Relaxed surfaces of RuSiY (P4/nmm)

Miller indices refer to the conventional cell with roughly a = 4.2 Å, c = 6.5 Å. A slab's termination, or an adsorbate's site, needn't be the most stable one. Unless it was free, the lattice is the bulk crystal's, which may come from another functional.

A (001) slab (4 Ru, 4 Si and 4 Y atoms), relaxed in r2SCAN:
12
Lattice="4.2063 0 0 0 4.2063 0 0 0 25.9492" pbc="T T F"
Y 0 2.103 7.721
Si 2.103 0 8.515
Ru 0 0 9.72
Ru 2.103 2.103 9.72
Si 0 2.103 10.948
Y 2.103 0 11.829
Y 0 2.103 14.121
Si 2.103 0 15.001
Ru 0 0 16.229
Ru 2.103 2.103 16.229
Si 0 2.103 17.435
Y 2.103 0 18.228

A (110) slab (10 Ru, 10 Si and 10 Y atoms), relaxed in r2SCAN with the first 12 atoms held:
30
Lattice="5.9485 0 0 0 6.5017 0 0 0 28.6842" pbc="T T F"
Si 1.487 1.213 12.111
Y 4.461 2.074 12.111
Y 1.487 4.428 12.111
Si 4.461 5.289 12.111
Ru 0 0 13.599
Ru 2.974 0 13.599
Si 4.461 1.213 15.086
Y 1.487 2.074 15.086
Y 4.461 4.428 15.086
Si 1.487 5.289 15.086
Ru 0 0 16.573
Ru 2.974 0 16.573
Ru 0 0 7.8
Ru 2.974 0 7.8
Y 1.487 1.958 9.003
Y 4.461 4.543 9.003
Si 4.461 1.233 9.135
Si 1.487 5.269 9.135
Ru 0 0 10.63
Ru 2.974 0 10.63
Si 1.487 1.214 18.041
Y 4.461 2.125 17.972
Y 1.487 4.377 17.972
Si 4.461 5.288 18.041
Ru 0 0 19.576
Ru 2.974 0 19.576
Si 4.461 1.401 20.84
Si 1.487 5.1 20.84
Y 1.487 1.999 20.969
Y 4.461 4.502 20.969

A (100) slab (8 Ru, 8 Si and 8 Y atoms), relaxed in r2SCAN:
24
Lattice="4.2063 0 0 0 6.5017 0 0 0 30.0219" pbc="T T F"
Y 2.103 4.641 7.609
Ru 0 0.097 7.733
Si 2.103 1.237 7.685
Y 0 2.107 9.747
Si 0 5.285 9.74
Ru 2.103 6.489 9.783
Si 2.103 1.219 11.863
Y 2.103 4.42 11.869
Ru 0 6.489 11.852
Y 0 2.069 13.949
Si 0 5.286 13.965
Ru 2.103 6.496 13.957
Ru 0 0.005 16.065
Si 2.103 1.216 16.057
Y 2.103 4.433 16.073
Ru 2.103 0.013 18.17
Y 0 2.081 18.153
Si 0 5.283 18.159
Ru 0 0.013 20.239
Si 2.103 1.216 20.282
Y 2.103 4.395 20.275
Si 0 5.265 22.337
Ru 2.103 6.405 22.289
Y 0 1.861 22.413

A (103) slab (12 Ru, 12 Si and 12 Y atoms), relaxed in r2SCAN:
36
Lattice="4.2063 0 0 0 14.1953 0 0 0 28.0517" pbc="T T F"
Si 0 0.693 7.854
Y 2.103 12.554 8.007
Ru 2.103 0.999 8.874
Si 0 10.947 9.618
Ru 0 13.38 9.79
Y 2.103 8.739 9.888
Y 0 2.05 10.426
Ru 2.103 11.507 10.682
Si 2.103 13.912 10.869
Si 0 7.283 11.571
Y 2.103 5.069 11.706
Ru 0 9.681 11.68
Ru 2.103 7.822 12.645
Y 0 12.503 12.56
Si 2.103 10.231 12.76
Si 0 3.553 13.353
Y 2.103 1.327 13.505
Ru 0 5.955 13.577
Ru 2.103 4.087 14.475
Y 0 8.715 14.546
Si 2.103 6.489 14.698
Si 0 14.007 15.292
Ru 0 2.22 15.407
Y 2.103 11.734 15.492
Y 0 4.973 16.346
Ru 2.103 0.361 16.371
Si 2.103 2.759 16.48
Si 0 10.326 17.182
Ru 0 12.731 17.37
Y 2.103 7.993 17.626
Y 0 1.304 18.164
Ru 2.103 10.857 18.262
Si 2.103 13.291 18.434
Ru 0 9.043 19.178
Y 0 11.684 20.045
Si 2.103 9.349 20.198

A (113) slab (12 Ru, 12 Si and 12 Y atoms), relaxed in r2SCAN:
36
Lattice="5.9485 0 0 2.9743 11.0403 0 0 0 25.6583" pbc="T T F"
Y 1.487 1.776 7.723
Si 4.462 1.975 8.389
Ru 3.058 3.87 8.603
Ru 5.866 3.87 8.603
Si 4.462 5.808 8.65
Y 7.436 6.136 9.134
Y 7.436 10.053 9.495
Ru 2.98 1.378 10.181
Ru 5.943 1.378 10.181
Si 4.462 10.557 10.182
Si 1.487 3.338 10.36
Y 4.462 3.83 11.025
Y 4.461 7.638 11.052
Si 7.436 8.115 11.806
Ru 2.968 10.048 11.979
Ru 5.955 10.048 11.98
Si 4.462 0.925 12.092
Y 1.487 1.446 12.739
Y 1.487 5.233 12.919
Si 4.461 5.754 13.566
Ru 2.981 7.672 13.679
Ru 5.942 7.672 13.679
Si 4.461 9.605 13.852
Y 4.461 2.85 14.633
Y 7.436 10.082 14.606
Si 1.487 3.341 15.298
Ru 2.979 5.301 15.477
Ru 5.943 5.301 15.477
Si 7.435 7.162 15.477
Y 4.461 7.666 16.163
Y 1.487 0.543 16.524
Si 4.461 0.871 17.008
Ru 3.057 2.809 17.055
Ru 5.865 2.809 17.055
Si 4.461 4.704 17.269
Y 1.487 4.903 17.935

A (212) slab (14 Ru, 14 Si and 14 Y atoms), relaxed in r2SCAN:
42
Lattice="7.7437 0 0 -2.2848 9.1237 0 0 0 25.8831" pbc="T T F"
Ru 4.307 7.903 7.803
Si 3.526 5.696 7.933
Y 0.426 1.156 8.072
Y 1.637 8.172 8.246
Si 6.541 3.591 8.426
Ru 5.488 1.468 8.637
Ru 4.351 3.969 9.252
Y 6.018 6.441 9.353
Si 3.245 1.802 9.472
Y 1.426 4.283 9.836
Si 4.188 8.841 9.992
Ru 3.173 6.617 10.108
Ru 4.258 0.102 10.903
Si 0.984 7.036 11.115
Y 6.072 2.445 11.195
Y 1.408 0.341 11.541
Si 4.189 4.899 11.494
Ru 3.144 2.716 11.701
Ru 2.024 5.355 12.518
Si 1.008 3.169 12.738
Y 3.772 7.727 12.788
Si 4.198 1.044 13.145
Y -0.85 5.609 13.095
Ru 0.897 7.981 13.365
Ru 2.062 1.497 14.182
Y 3.798 3.872 14.342
Si -1.267 8.437 14.389
Y 6.878 1.768 14.688
Si 1.937 6.3 14.769
Ru 0.948 4.11 14.98
Ru -0.252 6.72 15.775
Si 6.477 4.495 15.891
Y 1.495 9.053 16.047
Si 1.961 2.41 16.411
Y 4.647 6.895 16.53
Ru 0.855 0.244 16.631
Ru -0.282 2.744 17.246
Si 6.409 0.622 17.457
Y 1.284 5.164 17.637
Y 4.78 3.056 17.811
Si -0.605 7.64 17.95
Ru 6.358 5.433 18.081

A (112) slab (10 Ru, 10 Si and 10 Y atoms), relaxed in r2SCAN:
30
Lattice="5.9485 0 0 0 8.8124 0 0 0 24.6829" pbc="T T F"
Y 1.487 2.638 7.648
Si 4.461 6.812 7.78
Ru 3.048 4.915 8.105
Ru 5.875 4.915 8.105
Y 1.487 7.252 8.201
Si 4.461 3.039 8.288
Y 4.461 0.261 9.803
Si 1.487 4.71 9.928
Ru 0.007 2.745 10.126
Ru 2.967 2.745 10.126
Si 1.487 0.839 10.409
Y 4.461 5.321 10.484
Si 4.461 2.656 12.052
Y 1.487 7.059 12.058
Ru 0.006 0.782 12.341
Ru 2.969 0.782 12.341
Y 1.487 3.317 12.624
Si 4.461 7.719 12.631
Y 4.461 5.054 14.199
Si 1.487 0.724 14.273
Ru 0.007 7.63 14.557
Ru 2.967 7.63 14.557
Si 1.487 5.666 14.755
Y 4.461 1.302 14.88
Si 4.461 7.337 16.394
Y 1.487 3.124 16.482
Ru 3.048 5.461 16.578
Ru 5.875 5.461 16.578
Si 4.461 3.563 16.903
Y 1.487 7.738 17.035

A (102) slab (10 Ru, 10 Si and 10 Y atoms), relaxed in r2SCAN:
30
Lattice="4.2063 0 0 0 10.6322 0 0 0 28.7936" pbc="T T F"
Si 0 1.791 7.828
Y 2.103 10.158 8.379
Ru 2.103 2.275 8.778
Ru 0 0.645 9.992
Y 0 3.546 10.158
Si 0 8.861 10.267
Y 2.103 6.723 10.856
Si 2.103 1.365 10.976
Ru 2.103 9.596 11.203
Ru 0 7.965 12.509
Si 0 5.572 12.775
Y 0 0.255 12.882
Y 2.103 3.406 13.322
Si 2.103 8.694 13.47
Ru 2.103 6.301 13.779
Ru 0 4.61 15.014
Si 0 2.218 15.324
Y 0 7.506 15.472
Y 2.103 0.024 15.912
Si 2.103 5.34 16.019
Ru 2.103 2.946 16.284
Ru 0 1.315 17.591
Si 0 9.546 17.817
Y 0 4.188 17.938
Si 2.103 2.051 18.526
Y 2.103 7.365 18.635
Ru 2.103 10.266 18.802
Ru 0 8.637 20.016
Y 0 0.754 20.415
Si 2.103 9.12 20.966

A (101) slab (8 Ru, 8 Si and 8 Y atoms), relaxed in r2SCAN:
24
Lattice="4.2063 0 0 0 7.7437 0 0 0 28.9779" pbc="T T F"
Si 0 3.635 7.746
Ru 2.103 4.406 8.47
Y 2.103 1.605 8.94
Y 0 6.029 9.442
Ru 0 3.216 10.136
Si 2.103 4.216 10.846
Si 0 0.998 11.154
Ru 2.103 2.015 11.826
Y 2.103 6.897 12.463
Y 0 3.775 13.003
Ru 0 0.879 13.591
Si 2.103 1.899 14.261
Si 0 6.481 14.717
Ru 2.103 7.501 15.387
Y 2.103 4.605 15.975
Y 0 1.483 16.515
Ru 0 6.365 17.151
Si 2.103 7.382 17.824
Si 0 4.164 18.132
Ru 2.103 5.165 18.842
Y 2.103 2.351 19.536
Y 0 6.775 20.038
Ru 0 3.974 20.508
Si 2.103 4.746 21.232

A (201) slab (12 Ru, 12 Si and 12 Y atoms), relaxed in r2SCAN:
36
Lattice="4.2063 0 0 0 13.6668 0 0 0 26.5817" pbc="T T F"
Y 2.103 4.794 7.63
Si 0 12.292 7.908
Ru 2.103 13.205 8.421
Ru 0 6.36 8.469
Si 2.103 7.465 8.786
Y 0 1.371 8.87
Y 2.103 10.511 9.521
Si 0 4.422 9.908
Ru 2.103 5.542 10.33
Ru 0 12.456 10.321
Si 2.103 13.583 10.752
Y 0 7.554 10.994
Y 2.103 2.916 11.641
Si 0 10.595 11.884
Ru 0 4.887 12.292
Ru 2.103 11.721 12.286
Si 2.103 6.058 12.687
Y 0 0.029 12.964
Y 2.103 9.106 13.617
Si 0 3.078 13.895
Ru 2.103 4.249 14.289
Ru 0 11.081 14.296
Si 2.103 12.208 14.698
Y 0 6.22 14.941
Y 2.103 1.582 15.587
Si 0 9.22 15.83
Ru 0 3.594 16.252
Ru 2.103 10.346 16.261
Si 2.103 4.714 16.674
Y 0 12.292 17.061
Y 2.103 7.765 17.711
Si 0 1.671 17.796
Ru 2.103 2.776 18.113
Ru 0 9.598 18.161
Si 2.103 10.511 18.673
Y 0 4.342 18.951

A (203) slab (14 Ru, 14 Si and 14 Y atoms), relaxed in r2SCAN:
42
Lattice="4.2063 0 0 0 18.1197 0 0 0 27.5539" pbc="T T F"
Si 0 2.564 7.829
Y 2.103 0.439 8.704
Ru 2.103 3.224 8.691
Si 0 10.179 9.29
Y 0 4.682 9.853
Y 2.103 8.013 10.097
Ru 0 1.804 10.162
Ru 2.103 10.82 10.153
Si 0 17.574 10.733
Si 2.103 2.64 11.004
Y 0 12.27 11.329
Y 2.103 15.521 11.543
Ru 2.103 0.3 11.591
Ru 0 9.369 11.602
Si 0 7.013 12.147
Si 2.103 10.198 12.451
Y 2.103 4.939 13.013
Ru 2.103 7.866 13.038
Y 0 1.753 13.112
Ru 0 16.944 13.057
Si 0 14.599 13.594
Si 2.103 17.79 13.96
Y 2.103 12.516 14.442
Ru 0 6.404 14.515
Y 0 9.33 14.541
Ru 2.103 15.446 14.497
Si 0 4.071 15.103
Si 2.103 7.257 15.407
Ru 2.103 4.901 15.952
Ru 0 13.97 15.963
Y 0 16.869 16.011
Y 2.103 1.999 16.225
Si 0 11.629 16.55
Si 2.103 14.815 16.821
Ru 0 3.45 17.401
Ru 2.103 12.466 17.392
Y 0 6.257 17.457
Y 2.103 9.588 17.701
Si 2.103 4.091 18.264
Y 0 13.831 18.85
Ru 0 11.046 18.862
Si 2.103 11.706 19.724
